Relaxed structures from a DFT study of these cases:
- (cyclopentadienyl)indium adsorbed on bare TiN(100)
- the reaction InCp → In* + C5H5* (InCp = (cyclopentadienyl)indium) on bare TiN(100)
- the reaction InCp → C5H4In* + H* (by C-H scission, with the H going to the surface's N; InCp = (cyclopentadienyl)indium) on bare TiN(100)
- the reaction InCp → C5H4In* + H* (by C-H scission, on the surface's metal atoms; InCp = (cyclopentadienyl)indium) on bare TiN(100)

They can include metastable forms and reference structures, such as a clean host or a free molecule. Learned potentials proposed many of the starting structures, and made any amorphous part.

A slab (C5H5InN52Ti52), relaxed in r2SCAN+rVV10 with the first 52 atoms held:
115
Lattice="10.77 0 0 0 10.77 0 0 0 25" pbc="T T F"
N 0 0 6
Ti 2.071 0.414 6
N 4.142 0.828 6
Ti 6.214 1.243 6
N 8.285 1.657 6
Ti 10.356 2.071 6
N 1.657 2.485 6
Ti 3.728 2.9 6
N 5.799 3.314 6
Ti 7.87 3.728 6
N 9.942 4.142 6
Ti 1.243 4.557 6
N 3.314 4.971 6
Ti 5.385 5.385 6
N 7.456 5.799 6
Ti 9.527 6.214 6
N 0.828 6.628 6
Ti 2.9 7.042 6
N 4.971 7.456 6
Ti 7.042 7.87 6
N 9.113 8.285 6
Ti 0.414 8.699 6
N 2.485 9.113 6
Ti 4.557 9.527 6
N 6.628 9.942 6
Ti 8.699 10.356 6
Ti 0 0 8.112
N 2.071 0.414 8.112
Ti 4.142 0.828 8.112
N 6.214 1.243 8.112
Ti 8.285 1.657 8.112
N 10.356 2.071 8.112
Ti 1.657 2.485 8.112
N 3.728 2.9 8.112
Ti 5.799 3.314 8.112
N 7.87 3.728 8.112
Ti 9.942 4.142 8.112
N 1.243 4.557 8.112
Ti 3.314 4.971 8.112
N 5.385 5.385 8.112
Ti 7.456 5.799 8.112
N 9.527 6.214 8.112
Ti 0.828 6.628 8.112
N 2.9 7.042 8.112
Ti 4.971 7.456 8.112
N 7.042 7.87 8.112
Ti 9.113 8.285 8.112
N 0.414 8.699 8.112
Ti 2.485 9.113 8.112
N 4.557 9.527 8.112
Ti 6.628 9.942 8.112
N 8.699 10.356 8.112
N 0 -0.001 10.24
Ti 2.07 0.41 10.233
N 4.142 0.827 10.243
Ti 6.215 1.241 10.228
N 8.286 1.658 10.243
Ti 10.357 2.069 10.231
N 1.657 2.485 10.243
Ti 3.727 2.897 10.226
N 5.799 3.313 10.242
Ti 7.871 3.729 10.227
N 9.942 4.142 10.243
Ti 1.243 4.559 10.229
N 3.314 4.971 10.242
Ti 5.385 5.385 10.228
N 7.457 5.8 10.243
Ti 9.53 6.215 10.232
N 0.828 6.627 10.24
Ti 2.897 7.046 10.234
N 4.97 7.456 10.242
Ti 7.042 7.871 10.226
N 9.113 8.285 10.24
Ti 0.418 8.698 10.215
N 2.486 9.113 10.24
Ti 4.552 9.526 10.233
N 6.628 9.94 10.243
Ti 8.702 10.356 10.232
Ti 4.144 0.826 12.238
Ti 8.288 1.658 12.238
Ti 1.656 2.485 12.236
Ti 5.799 3.314 12.237
Ti 9.944 4.145 12.239
Ti 3.313 4.97 12.236
Ti 7.457 5.801 12.238
Ti 0.827 6.637 12.245
Ti 4.971 7.457 12.238
Ti 9.118 8.284 12.238
Ti 6.63 9.94 12.239
Ti 0.001 10.76 12.245
N 0.41 8.698 12.318
Ti 2.474 9.111 12.255
N 2.073 0.419 12.385
N 6.215 1.243 12.395
N 10.356 2.073 12.4
N 3.73 2.9 12.394
N 7.87 3.728 12.395
N 1.244 4.555 12.4
N 5.385 5.384 12.395
N 9.526 6.213 12.396
N 2.903 7.038 12.385
N 7.041 7.87 12.397
N 4.558 9.528 12.403
N 8.698 10.355 12.395
C 1.849 8.964 15.144
H 2.911 9.161 15.051
H 0.968 0.243 15.193
H 1.757 6.735 15.189
C 1.239 7.685 15.229
C 0.823 9.942 15.232
H 9.871 7.089 15.431
C 10.612 7.873 15.368
C 10.355 9.268 15.37
H 9.383 9.735 15.434
In 0.911 8.788 17.597

A slab (C5H5InN52Ti52), relaxed in r2SCAN+rVV10 with the first 52 atoms held:
115
Lattice="10.77 0 0 0 10.77 0 0 0 25" pbc="T T F"
N 0 0 6
Ti 2.071 0.414 6
N 4.142 0.828 6
Ti 6.214 1.243 6
N 8.285 1.657 6
Ti 10.356 2.071 6
N 1.657 2.485 6
Ti 3.728 2.9 6
N 5.799 3.314 6
Ti 7.87 3.728 6
N 9.942 4.142 6
Ti 1.243 4.557 6
N 3.314 4.971 6
Ti 5.385 5.385 6
N 7.456 5.799 6
Ti 9.527 6.214 6
N 0.828 6.628 6
Ti 2.9 7.042 6
N 4.971 7.456 6
Ti 7.042 7.87 6
N 9.113 8.285 6
Ti 0.414 8.699 6
N 2.485 9.113 6
Ti 4.557 9.527 6
N 6.628 9.942 6
Ti 8.699 10.356 6
Ti 0 0 8.112
N 2.071 0.414 8.112
Ti 4.142 0.828 8.112
N 6.214 1.243 8.112
Ti 8.285 1.657 8.112
N 10.356 2.071 8.112
Ti 1.657 2.485 8.112
N 3.728 2.9 8.112
Ti 5.799 3.314 8.112
N 7.87 3.728 8.112
Ti 9.942 4.142 8.112
N 1.243 4.557 8.112
Ti 3.314 4.971 8.112
N 5.385 5.385 8.112
Ti 7.456 5.799 8.112
N 9.527 6.214 8.112
Ti 0.828 6.628 8.112
N 2.9 7.042 8.112
Ti 4.971 7.456 8.112
N 7.042 7.87 8.112
Ti 9.113 8.285 8.112
N 0.414 8.699 8.112
Ti 2.485 9.113 8.112
N 4.557 9.527 8.112
Ti 6.628 9.942 8.112
N 8.699 10.356 8.112
N 0 -0.001 10.241
Ti 2.07 0.411 10.226
N 4.142 0.828 10.24
Ti 6.214 1.245 10.226
N 8.285 1.657 10.242
Ti 10.356 2.072 10.226
N 1.656 2.486 10.241
Ti 3.727 2.899 10.226
N 5.799 3.315 10.241
Ti 7.871 3.731 10.225
N 9.941 4.144 10.244
Ti 1.24 4.563 10.232
N 3.313 4.971 10.241
Ti 5.384 5.386 10.225
N 7.457 5.8 10.242
Ti 9.535 6.221 10.242
N 0.828 6.627 10.238
Ti 2.892 7.041 10.23
N 4.972 7.456 10.242
Ti 7.05 7.871 10.231
N 9.114 8.284 10.24
Ti 0.409 8.689 10.244
N 2.484 9.112 10.243
Ti 4.557 9.526 10.224
N 6.628 9.942 10.239
Ti 8.701 10.351 10.231
Ti 0.002 0.002 12.237
Ti 4.141 0.83 12.236
Ti 8.284 1.658 12.237
Ti 1.657 2.486 12.237
Ti 5.8 3.313 12.236
Ti 9.939 4.139 12.24
Ti 3.317 4.969 12.237
Ti 7.455 5.797 12.237
Ti 4.97 7.456 12.235
Ti 2.493 9.117 12.238
Ti 6.622 9.947 12.233
Ti 0.838 6.62 12.266
Ti 9.109 8.286 12.257
N 2.073 0.416 12.391
N 6.213 1.244 12.39
N 10.355 2.071 12.396
N 3.729 2.899 12.391
N 7.869 3.727 12.393
N 1.246 4.549 12.387
N 5.385 5.384 12.391
N 9.517 6.206 12.388
N 2.911 7.041 12.381
N 7.036 7.871 12.387
N 0.416 8.713 12.382
N 4.557 9.529 12.391
N 8.695 10.36 12.386
H 8.061 8.538 14.601
H 9.916 10.426 15.124
In 0.365 7.352 15.164
C 8.792 8.522 15.402
C 9.751 9.522 15.695
C 8.853 7.542 16.428
H 8.231 6.661 16.498
C 10.41 9.158 16.894
C 9.845 7.939 17.352
H 0.413 9.726 17.39
H 10.127 7.409 18.25

A slab (C5H5InN52Ti52), relaxed in r2SCAN+rVV10 with the first 52 atoms held:
115
Lattice="10.77 0 0 0 10.77 0 0 0 25" pbc="T T F"
N 0 0 6
Ti 2.071 0.414 6
N 4.142 0.828 6
Ti 6.214 1.243 6
N 8.285 1.657 6
Ti 10.356 2.071 6
N 1.657 2.485 6
Ti 3.728 2.9 6
N 5.799 3.314 6
Ti 7.87 3.728 6
N 9.942 4.142 6
Ti 1.243 4.557 6
N 3.314 4.971 6
Ti 5.385 5.385 6
N 7.456 5.799 6
Ti 9.527 6.214 6
N 0.828 6.628 6
Ti 2.9 7.042 6
N 4.971 7.456 6
Ti 7.042 7.87 6
N 9.113 8.285 6
Ti 0.414 8.699 6
N 2.485 9.113 6
Ti 4.557 9.527 6
N 6.628 9.942 6
Ti 8.699 10.356 6
Ti 0 0 8.112
N 2.071 0.414 8.112
Ti 4.142 0.828 8.112
N 6.214 1.243 8.112
Ti 8.285 1.657 8.112
N 10.356 2.071 8.112
Ti 1.657 2.485 8.112
N 3.728 2.9 8.112
Ti 5.799 3.314 8.112
N 7.87 3.728 8.112
Ti 9.942 4.142 8.112
N 1.243 4.557 8.112
Ti 3.314 4.971 8.112
N 5.385 5.385 8.112
Ti 7.456 5.799 8.112
N 9.527 6.214 8.112
Ti 0.828 6.628 8.112
N 2.9 7.042 8.112
Ti 4.971 7.456 8.112
N 7.042 7.87 8.112
Ti 9.113 8.285 8.112
N 0.414 8.699 8.112
Ti 2.485 9.113 8.112
N 4.557 9.527 8.112
Ti 6.628 9.942 8.112
N 8.699 10.356 8.112
N 0 -0.001 10.242
Ti 2.072 0.405 10.231
N 4.143 0.828 10.239
Ti 6.215 1.243 10.226
N 8.286 1.657 10.241
Ti 10.356 2.074 10.225
N 1.657 2.485 10.242
Ti 3.727 2.899 10.225
N 5.799 3.315 10.24
Ti 7.87 3.729 10.226
N 9.941 4.143 10.241
Ti 1.241 4.565 10.23
N 3.313 4.972 10.243
Ti 5.382 5.386 10.226
N 7.457 5.8 10.241
Ti 9.534 6.215 10.232
N 0.828 6.628 10.237
Ti 2.889 7.047 10.244
N 4.97 7.456 10.241
Ti 7.043 7.871 10.226
N 9.115 8.285 10.244
Ti 0.422 8.691 10.242
N 2.485 9.112 10.241
Ti 4.552 9.525 10.231
N 6.628 9.941 10.242
Ti 8.701 10.355 10.225
Ti 10.767 0.002 12.237
Ti 4.148 0.835 12.233
Ti 8.284 1.657 12.236
Ti 1.657 2.487 12.235
Ti 5.801 3.315 12.236
Ti 9.94 4.139 12.237
Ti 3.318 4.964 12.238
Ti 7.457 5.799 12.236
Ti 4.973 7.455 12.237
Ti 9.11 8.287 12.24
Ti 6.628 9.943 12.237
Ti 0.82 6.618 12.265
Ti 2.487 9.118 12.259
N 2.072 0.421 12.385
N 6.215 1.244 12.39
N 10.355 2.071 12.391
N 3.73 2.9 12.391
N 7.87 3.728 12.391
N 1.242 4.546 12.381
N 5.387 5.384 12.392
N 9.52 6.21 12.387
N 2.914 7.04 12.384
N 7.041 7.871 12.395
N 0.406 8.71 12.388
N 4.561 9.531 12.387
N 8.698 10.358 12.392
H 2.721 10.19 14.586
In 1.517 7.114 15.169
H 4.594 8.336 15.164
C 2.688 9.466 15.393
C 3.681 8.51 15.717
C 1.688 9.418 16.399
H 0.809 10.044 16.448
C 3.294 7.868 16.918
C 2.066 8.438 17.344
H 3.851 7.1 17.434
H 1.519 8.17 18.236

A slab (C5H5InN52Ti52), relaxed in r2SCAN+rVV10 with the first 52 atoms held:
115
Lattice="10.77 0 0 0 10.77 0 0 0 25" pbc="T T F"
N 0 0 6
Ti 2.071 0.414 6
N 4.142 0.828 6
Ti 6.214 1.243 6
N 8.285 1.657 6
Ti 10.356 2.071 6
N 1.657 2.485 6
Ti 3.728 2.9 6
N 5.799 3.314 6
Ti 7.87 3.728 6
N 9.942 4.142 6
Ti 1.243 4.557 6
N 3.314 4.971 6
Ti 5.385 5.385 6
N 7.456 5.799 6
Ti 9.527 6.214 6
N 0.828 6.628 6
Ti 2.9 7.042 6
N 4.971 7.456 6
Ti 7.042 7.87 6
N 9.113 8.285 6
Ti 0.414 8.699 6
N 2.485 9.113 6
Ti 4.557 9.527 6
N 6.628 9.942 6
Ti 8.699 10.356 6
Ti 0 0 8.112
N 2.071 0.414 8.112
Ti 4.142 0.828 8.112
N 6.214 1.243 8.112
Ti 8.285 1.657 8.112
N 10.356 2.071 8.112
Ti 1.657 2.485 8.112
N 3.728 2.9 8.112
Ti 5.799 3.314 8.112
N 7.87 3.728 8.112
Ti 9.942 4.142 8.112
N 1.243 4.557 8.112
Ti 3.314 4.971 8.112
N 5.385 5.385 8.112
Ti 7.456 5.799 8.112
N 9.527 6.214 8.112
Ti 0.828 6.628 8.112
N 2.9 7.042 8.112
Ti 4.971 7.456 8.112
N 7.042 7.87 8.112
Ti 9.113 8.285 8.112
N 0.414 8.699 8.112
Ti 2.485 9.113 8.112
N 4.557 9.527 8.112
Ti 6.628 9.942 8.112
N 8.699 10.356 8.112
N 0 0 10.24
Ti 2.069 0.413 10.232
N 4.142 0.828 10.242
Ti 6.214 1.242 10.227
N 8.285 1.656 10.242
Ti 10.357 2.069 10.228
N 1.656 2.485 10.243
Ti 3.727 2.899 10.228
N 5.799 3.314 10.242
Ti 7.871 3.73 10.226
N 9.941 4.143 10.242
Ti 1.241 4.559 10.23
N 3.312 4.971 10.243
Ti 5.383 5.386 10.227
N 7.456 5.8 10.243
Ti 9.529 6.218 10.233
N 0.828 6.628 10.241
Ti 2.896 7.042 10.232
N 4.971 7.457 10.244
Ti 7.047 7.872 10.233
N 9.113 8.284 10.241
Ti 0.411 8.699 10.216
N 2.486 9.113 10.24
Ti 4.557 9.526 10.227
N 6.629 9.941 10.243
Ti 8.702 10.351 10.233
Ti 4.142 0.827 12.237
Ti 8.285 1.658 12.235
Ti 1.655 2.484 12.239
Ti 5.798 3.314 12.237
Ti 9.942 4.142 12.236
Ti 3.311 4.971 12.239
Ti 7.455 5.8 12.237
Ti 0.827 6.636 12.247
Ti 4.97 7.457 12.239
Ti 2.481 9.113 12.238
Ti 6.628 9.941 12.238
Ti 0.001 10.763 12.244
Ti 9.124 8.286 12.255
N 0.419 8.701 12.318
N 2.072 0.415 12.396
N 6.213 1.244 12.395
N 10.354 2.072 12.4
N 3.728 2.9 12.395
N 7.869 3.728 12.394
N 1.242 4.555 12.401
N 5.384 5.384 12.395
N 9.525 6.209 12.384
N 2.901 7.042 12.395
N 7.04 7.87 12.403
N 4.558 9.528 12.397
N 8.696 10.359 12.386
H 8.714 8.088 15.042
C 9.764 8.338 15.139
H 10.752 6.337 15.168
C 0.071 7.415 15.215
C 10.306 9.647 15.241
H 9.739 10.567 15.209
H 2.266 7.734 15.425
C 1.271 8.151 15.365
C 0.94 9.531 15.38
H 1.639 10.352 15.452
In 10.692 8.529 17.595

A slab (C5H5InN52Ti52), relaxed in r2SCAN+rVV10 with the first 52 atoms held:
115
Lattice="10.77 0 0 0 10.77 0 0 0 25" pbc="T T F"
N 0 0 6
Ti 2.071 0.414 6
N 4.142 0.828 6
Ti 6.214 1.243 6
N 8.285 1.657 6
Ti 10.356 2.071 6
N 1.657 2.485 6
Ti 3.728 2.9 6
N 5.799 3.314 6
Ti 7.87 3.728 6
N 9.942 4.142 6
Ti 1.243 4.557 6
N 3.314 4.971 6
Ti 5.385 5.385 6
N 7.456 5.799 6
Ti 9.527 6.214 6
N 0.828 6.628 6
Ti 2.9 7.042 6
N 4.971 7.456 6
Ti 7.042 7.87 6
N 9.113 8.285 6
Ti 0.414 8.699 6
N 2.485 9.113 6
Ti 4.557 9.527 6
N 6.628 9.942 6
Ti 8.699 10.356 6
Ti 0 0 8.112
N 2.071 0.414 8.112
Ti 4.142 0.828 8.112
N 6.214 1.243 8.112
Ti 8.285 1.657 8.112
N 10.356 2.071 8.112
Ti 1.657 2.485 8.112
N 3.728 2.9 8.112
Ti 5.799 3.314 8.112
N 7.87 3.728 8.112
Ti 9.942 4.142 8.112
N 1.243 4.557 8.112
Ti 3.314 4.971 8.112
N 5.385 5.385 8.112
Ti 7.456 5.799 8.112
N 9.527 6.214 8.112
Ti 0.828 6.628 8.112
N 2.9 7.042 8.112
Ti 4.971 7.456 8.112
N 7.042 7.87 8.112
Ti 9.113 8.285 8.112
N 0.414 8.699 8.112
Ti 2.485 9.113 8.112
N 4.557 9.527 8.112
Ti 6.628 9.942 8.112
N 8.699 10.356 8.112
N 0 0 10.24
Ti 2.069 0.413 10.233
N 4.142 0.828 10.242
Ti 6.215 1.242 10.227
N 8.286 1.657 10.242
Ti 10.357 2.069 10.229
N 1.656 2.485 10.243
Ti 3.727 2.899 10.227
N 5.799 3.314 10.242
Ti 7.871 3.73 10.226
N 9.941 4.143 10.243
Ti 1.241 4.558 10.23
N 3.313 4.971 10.243
Ti 5.383 5.386 10.227
N 7.456 5.8 10.243
Ti 9.529 6.219 10.233
N 0.828 6.627 10.24
Ti 2.897 7.042 10.232
N 4.971 7.457 10.243
Ti 7.046 7.872 10.233
N 9.113 8.285 10.241
Ti 0.411 8.698 10.215
N 2.486 9.113 10.24
Ti 4.557 9.526 10.227
N 6.629 9.941 10.243
Ti 8.702 10.352 10.234
Ti 4.143 0.827 12.237
Ti 8.285 1.658 12.236
Ti 1.655 2.484 12.239
Ti 5.798 3.314 12.237
Ti 9.942 4.142 12.237
Ti 3.311 4.971 12.238
Ti 7.456 5.801 12.238
Ti 0.827 6.636 12.245
Ti 4.97 7.458 12.238
Ti 2.48 9.112 12.238
Ti 6.628 9.941 12.238
Ti 0.001 10.762 12.245
Ti 9.124 8.287 12.255
N 0.419 8.7 12.317
N 2.073 0.415 12.395
N 6.213 1.243 12.395
N 10.354 2.072 12.4
N 3.728 2.9 12.395
N 7.869 3.728 12.394
N 1.242 4.555 12.4
N 5.384 5.384 12.395
N 9.525 6.209 12.386
N 2.901 7.042 12.395
N 7.04 7.87 12.403
N 4.558 9.528 12.397
N 8.695 10.359 12.385
H 8.716 8.142 15.065
C 9.769 8.386 15.148
H 10.741 6.378 15.191
C 0.069 7.455 15.227
C 10.321 9.692 15.231
H 9.762 10.617 15.195
H 2.268 7.76 15.413
C 1.275 8.184 15.356
C 0.956 9.566 15.359
H 1.662 10.383 15.416
In 10.712 8.603 17.594

A slab (C5H5InN52Ti52), relaxed in r2SCAN+rVV10 with the first 52 atoms held:
115
Lattice="10.77 0 0 0 10.77 0 0 0 25" pbc="T T F"
N 0 0 6
Ti 2.071 0.414 6
N 4.142 0.828 6
Ti 6.214 1.243 6
N 8.285 1.657 6
Ti 10.356 2.071 6
N 1.657 2.485 6
Ti 3.728 2.9 6
N 5.799 3.314 6
Ti 7.87 3.728 6
N 9.942 4.142 6
Ti 1.243 4.557 6
N 3.314 4.971 6
Ti 5.385 5.385 6
N 7.456 5.799 6
Ti 9.527 6.214 6
N 0.828 6.628 6
Ti 2.9 7.042 6
N 4.971 7.456 6
Ti 7.042 7.87 6
N 9.113 8.285 6
Ti 0.414 8.699 6
N 2.485 9.113 6
Ti 4.557 9.527 6
N 6.628 9.942 6
Ti 8.699 10.356 6
Ti 0 0 8.112
N 2.071 0.414 8.112
Ti 4.142 0.828 8.112
N 6.214 1.243 8.112
Ti 8.285 1.657 8.112
N 10.356 2.071 8.112
Ti 1.657 2.485 8.112
N 3.728 2.9 8.112
Ti 5.799 3.314 8.112
N 7.87 3.728 8.112
Ti 9.942 4.142 8.112
N 1.243 4.557 8.112
Ti 3.314 4.971 8.112
N 5.385 5.385 8.112
Ti 7.456 5.799 8.112
N 9.527 6.214 8.112
Ti 0.828 6.628 8.112
N 2.9 7.042 8.112
Ti 4.971 7.456 8.112
N 7.042 7.87 8.112
Ti 9.113 8.285 8.112
N 0.414 8.699 8.112
Ti 2.485 9.113 8.112
N 4.557 9.527 8.112
Ti 6.628 9.942 8.112
N 8.699 10.356 8.112
N -0.001 0.001 10.239
Ti 2.063 0.412 10.232
N 4.141 0.828 10.242
Ti 6.215 1.243 10.224
N 8.284 1.657 10.243
Ti 10.356 2.07 10.249
N 1.658 2.485 10.243
Ti 3.727 2.9 10.225
N 5.8 3.314 10.241
Ti 7.876 3.728 10.231
N 9.942 4.142 10.242
Ti 1.238 4.553 10.229
N 3.313 4.971 10.241
Ti 5.387 5.386 10.225
N 7.457 5.799 10.241
Ti 9.529 6.208 10.231
N 0.828 6.629 10.243
Ti 2.899 7.042 10.226
N 4.971 7.456 10.24
Ti 7.043 7.87 10.227
N 9.113 8.284 10.242
Ti 0.412 8.707 10.236
N 2.484 9.113 10.241
Ti 4.555 9.526 10.225
N 6.629 9.941 10.242
Ti 8.707 10.359 10.231
Ti 4.146 0.826 12.236
Ti 8.265 1.653 12.242
Ti 1.677 2.488 12.242
Ti 5.796 3.316 12.236
Ti 3.315 4.973 12.236
Ti 7.455 5.797 12.238
Ti 0.83 6.626 12.239
Ti 4.972 7.456 12.236
Ti 9.11 8.281 12.237
Ti 2.489 9.112 12.236
Ti 6.626 9.938 12.236
Ti 10.768 0.005 12.268
Ti 9.941 4.149 12.262
N 2.079 0.414 12.384
N 6.212 1.242 12.393
N 10.358 2.062 12.374
N 3.73 2.9 12.392
N 7.86 3.73 12.381
N 1.251 4.563 12.382
N 5.385 5.386 12.39
N 9.526 6.216 12.391
N 2.901 7.042 12.389
N 7.041 7.87 12.391
N 0.416 8.694 12.388
N 4.557 9.526 12.391
N 8.691 10.351 12.384
H 0.145 10.078 14.436
In 10.228 2.655 15.066
C 0.001 0.035 15.233
H 2.085 0.701 15.651
H 8.6 10.589 15.684
C 1.042 0.694 15.933
C 9.565 0.228 15.95
C 9.867 0.987 17.107
C 0.479 1.274 17.096
H 1.015 1.846 17.84
H 9.159 1.301 17.86

A slab (C5H5InN52Ti52), relaxed in r2SCAN+rVV10 with the first 52 atoms held:
115
Lattice="10.77 0 0 0 10.77 0 0 0 25" pbc="T T F"
N 0 0 6
Ti 2.071 0.414 6
N 4.142 0.828 6
Ti 6.214 1.243 6
N 8.285 1.657 6
Ti 10.356 2.071 6
N 1.657 2.485 6
Ti 3.728 2.9 6
N 5.799 3.314 6
Ti 7.87 3.728 6
N 9.942 4.142 6
Ti 1.243 4.557 6
N 3.314 4.971 6
Ti 5.385 5.385 6
N 7.456 5.799 6
Ti 9.527 6.214 6
N 0.828 6.628 6
Ti 2.9 7.042 6
N 4.971 7.456 6
Ti 7.042 7.87 6
N 9.113 8.285 6
Ti 0.414 8.699 6
N 2.485 9.113 6
Ti 4.557 9.527 6
N 6.628 9.942 6
Ti 8.699 10.356 6
Ti 0 0 8.112
N 2.071 0.414 8.112
Ti 4.142 0.828 8.112
N 6.214 1.243 8.112
Ti 8.285 1.657 8.112
N 10.356 2.071 8.112
Ti 1.657 2.485 8.112
N 3.728 2.9 8.112
Ti 5.799 3.314 8.112
N 7.87 3.728 8.112
Ti 9.942 4.142 8.112
N 1.243 4.557 8.112
Ti 3.314 4.971 8.112
N 5.385 5.385 8.112
Ti 7.456 5.799 8.112
N 9.527 6.214 8.112
Ti 0.828 6.628 8.112
N 2.9 7.042 8.112
Ti 4.971 7.456 8.112
N 7.042 7.87 8.112
Ti 9.113 8.285 8.112
N 0.414 8.699 8.112
Ti 2.485 9.113 8.112
N 4.557 9.527 8.112
Ti 6.628 9.942 8.112
N 8.699 10.356 8.112
Ti 2.062 0.404 10.235
N 4.14 0.826 10.241
Ti 6.216 1.241 10.219
N 8.288 1.655 10.242
Ti 10.359 2.062 10.228
N 1.655 2.484 10.242
Ti 3.727 2.902 10.226
Ti 7.868 3.734 10.225
N 9.941 4.143 10.241
Ti 1.24 4.562 10.223
Ti 9.533 6.227 10.23
Ti 2.892 7.045 10.237
Ti 7.048 7.87 10.229
Ti 0.414 8.7 10.189
Ti 4.552 9.523 10.222
N 6.631 9.94 10.242
Ti 8.713 10.346 10.235
N 5.799 3.314 10.263
N 3.312 4.972 10.265
Ti 5.381 5.388 10.283
N 7.457 5.802 10.265
N 0.828 6.629 10.253
N 4.97 7.456 10.264
N 9.115 8.286 10.252
N 2.484 9.113 10.252
N 0 10.769 10.252
Ti 4.136 0.819 12.235
Ti 8.296 1.656 12.236
Ti 1.651 2.475 12.238
Ti 9.946 4.141 12.235
N 0.423 8.702 12.201
Ti 6.639 9.939 12.237
Ti 5.805 3.275 12.283
Ti 3.267 4.968 12.289
N 5.385 5.384 12.331
Ti 7.494 5.814 12.284
Ti 0.822 6.659 12.3
N 2.893 7.046 12.347
Ti 4.955 7.498 12.287
Ti 9.141 8.295 12.309
Ti 2.457 9.11 12.292
Ti 0.004 10.744 12.3
N 2.077 0.427 12.364
N 6.214 1.244 12.391
N 10.354 2.068 12.394
N 3.716 2.881 12.365
N 7.887 3.715 12.364
N 1.24 4.555 12.4
N 9.518 6.201 12.367
N 7.058 7.89 12.373
N 4.556 9.528 12.4
N 8.688 10.363 12.362
In 5.372 5.4 14.619
C 9.981 8.492 14.794
C 10.626 9.756 14.845
C 0.218 7.492 14.85
C 1.473 8.137 14.934
H 8.917 8.319 14.937
C 1.25 9.531 14.931
H 0.041 6.43 14.978
H 10.127 10.71 14.983
H 2.428 7.644 15.058
H 2.004 10.294 15.067

A slab (C5H5InN52Ti52), relaxed in r2SCAN+rVV10 with the first 52 atoms held:
115
Lattice="10.77 0 0 0 10.77 0 0 0 25" pbc="T T F"
N 0 0 6
Ti 2.071 0.414 6
N 4.142 0.828 6
Ti 6.214 1.243 6
N 8.285 1.657 6
Ti 10.356 2.071 6
N 1.657 2.485 6
Ti 3.728 2.9 6
N 5.799 3.314 6
Ti 7.87 3.728 6
N 9.942 4.142 6
Ti 1.243 4.557 6
N 3.314 4.971 6
Ti 5.385 5.385 6
N 7.456 5.799 6
Ti 9.527 6.214 6
N 0.828 6.628 6
Ti 2.9 7.042 6
N 4.971 7.456 6
Ti 7.042 7.87 6
N 9.113 8.285 6
Ti 0.414 8.699 6
N 2.485 9.113 6
Ti 4.557 9.527 6
N 6.628 9.942 6
Ti 8.699 10.356 6
Ti 0 0 8.112
N 2.071 0.414 8.112
Ti 4.142 0.828 8.112
N 6.214 1.243 8.112
Ti 8.285 1.657 8.112
N 10.356 2.071 8.112
Ti 1.657 2.485 8.112
N 3.728 2.9 8.112
Ti 5.799 3.314 8.112
N 7.87 3.728 8.112
Ti 9.942 4.142 8.112
N 1.243 4.557 8.112
Ti 3.314 4.971 8.112
N 5.385 5.385 8.112
Ti 7.456 5.799 8.112
N 9.527 6.214 8.112
Ti 0.828 6.628 8.112
N 2.9 7.042 8.112
Ti 4.971 7.456 8.112
N 7.042 7.87 8.112
Ti 9.113 8.285 8.112
N 0.414 8.699 8.112
Ti 2.485 9.113 8.112
N 4.557 9.527 8.112
Ti 6.628 9.942 8.112
N 8.699 10.356 8.112
Ti 2.075 0.413 10.228
N 4.145 0.828 10.244
Ti 6.222 1.213 10.231
N 8.286 1.651 10.25
Ti 10.352 2.069 10.234
N 1.655 2.484 10.243
Ti 3.727 2.9 10.228
N 5.803 3.311 10.243
Ti 7.879 3.728 10.235
N 9.939 4.143 10.247
Ti 1.233 4.555 10.238
N 3.313 4.972 10.241
Ti 5.389 5.394 10.225
N 7.455 5.806 10.245
Ti 9.522 6.23 10.229
N 0.826 6.628 10.241
Ti 2.894 7.044 10.231
N 4.977 7.46 10.247
Ti 7.067 7.904 10.237
Ti 0.378 8.692 10.224
N 2.486 9.114 10.242
Ti 4.593 9.533 10.225
N 6.631 9.942 10.24
Ti 8.676 10.329 10.234
N 10.764 10.767 10.248
N 9.112 8.285 10.253
Ti 4.145 0.827 12.242
Ti 8.282 1.659 12.249
Ti 1.656 2.483 12.241
Ti 5.8 3.32 12.233
Ti 3.316 4.973 12.237
Ti 7.451 5.798 12.241
Ti 0.832 6.633 12.245
Ti 4.966 7.459 12.242
Ti 2.488 9.116 12.226
Ti 0.003 10.769 12.242
Ti 9.939 4.133 12.28
N 9.528 6.201 12.29
N 0.426 8.704 12.346
N 2.074 0.413 12.389
N 6.209 1.257 12.357
N 10.358 2.066 12.389
N 3.729 2.901 12.387
N 7.86 3.724 12.379
N 1.252 4.555 12.379
N 5.382 5.388 12.388
N 2.9 7.047 12.392
N 7.041 7.863 12.371
N 4.543 9.525 12.353
N 8.705 10.36 12.37
Ti 9.119 8.291 12.495
Ti 6.624 9.943 12.468
H 6.526 9.99 14.214
C 9.335 7.946 14.612
H 0.77 8.079 14.996
In 9.675 5.432 15.175
H 7.247 7.576 15.302
C 10.551 7.819 15.358
C 8.307 7.548 15.521
C 10.268 7.402 16.697
C 8.871 7.236 16.797
H 0.216 7.27 17.494
H 8.327 6.952 17.687
